Relaxed structures from a DFT study of the reaction MoOF* → MoF* + O* on Mo(110) precovered with 7.1 N per nm²

They can include metastable forms and reference structures, such as a clean host or a free molecule. Learned potentials proposed many of the starting structures, and made any amorphous part.

A slab (Mo64N8), relaxed in rev-vdW-DF2 with the first 32 atoms held:
72
Lattice="10.9074 0 0 -3.6358 10.2836 0 0 0 25" pbc="T T F"
Mo 0 0 6
Mo 2.727 0 6
Mo 5.454 0 6
Mo 8.181 0 6
Mo -0.909 2.571 6
Mo 1.818 2.571 6
Mo 4.545 2.571 6
Mo 7.272 2.571 6
Mo -1.818 5.142 6
Mo 0.909 5.142 6
Mo 3.636 5.142 6
Mo 6.363 5.142 6
Mo -2.727 7.713 6
Mo 0 7.713 6
Mo 2.727 7.713 6
Mo 5.454 7.713 6
Mo 0.909 1.285 8.226
Mo 3.636 1.285 8.226
Mo 6.363 1.285 8.226
Mo 9.089 1.285 8.226
Mo 0 3.856 8.226
Mo 2.727 3.856 8.226
Mo 5.454 3.856 8.226
Mo 8.181 3.856 8.226
Mo -0.909 6.427 8.226
Mo 1.818 6.427 8.226
Mo 4.545 6.427 8.226
Mo 7.272 6.427 8.226
Mo -1.818 8.998 8.226
Mo 0.909 8.998 8.226
Mo 3.636 8.998 8.226
Mo 6.363 8.998 8.226
Mo 0 0 10.426
Mo 5.454 0 10.396
Mo -1.818 5.141 10.418
Mo 3.636 5.141 10.398
Mo 8.148 0.009 10.462
Mo 1.814 2.532 10.452
Mo 7.274 2.601 10.457
Mo 9.996 2.569 10.462
Mo 0.928 5.136 10.476
Mo 6.343 5.147 10.476
Mo -2.724 7.714 10.463
Mo -0.002 7.684 10.457
Mo 5.457 7.752 10.451
Mo -0.876 10.275 10.463
Mo 4.545 2.574 10.553
Mo 2.727 7.71 10.553
Mo 9.142 1.298 12.646
Mo -0.082 3.819 12.647
Mo 7.354 6.465 12.647
Mo -1.87 8.986 12.647
Mo 3.814 1.037 12.742
Mo 0.95 1.193 12.706
Mo 6.483 1.591 12.713
Mo 2.62 3.57 12.694
Mo 8.131 3.988 12.692
Mo -0.861 6.295 12.69
Mo 4.651 6.715 12.693
Mo 0.789 8.693 12.713
Mo 6.322 9.09 12.706
Mo 3.457 9.246 12.741
Mo 5.267 4.116 12.755
Mo 2.001 6.167 12.754
N 5.454 0 13.402
N 3.635 5.143 13.442
N 2.409 1.956 13.768
N -0.605 2.319 13.766
N 6.716 3.213 13.774
N 0.553 7.072 13.774
N 7.874 7.966 13.766
N 4.861 8.329 13.767
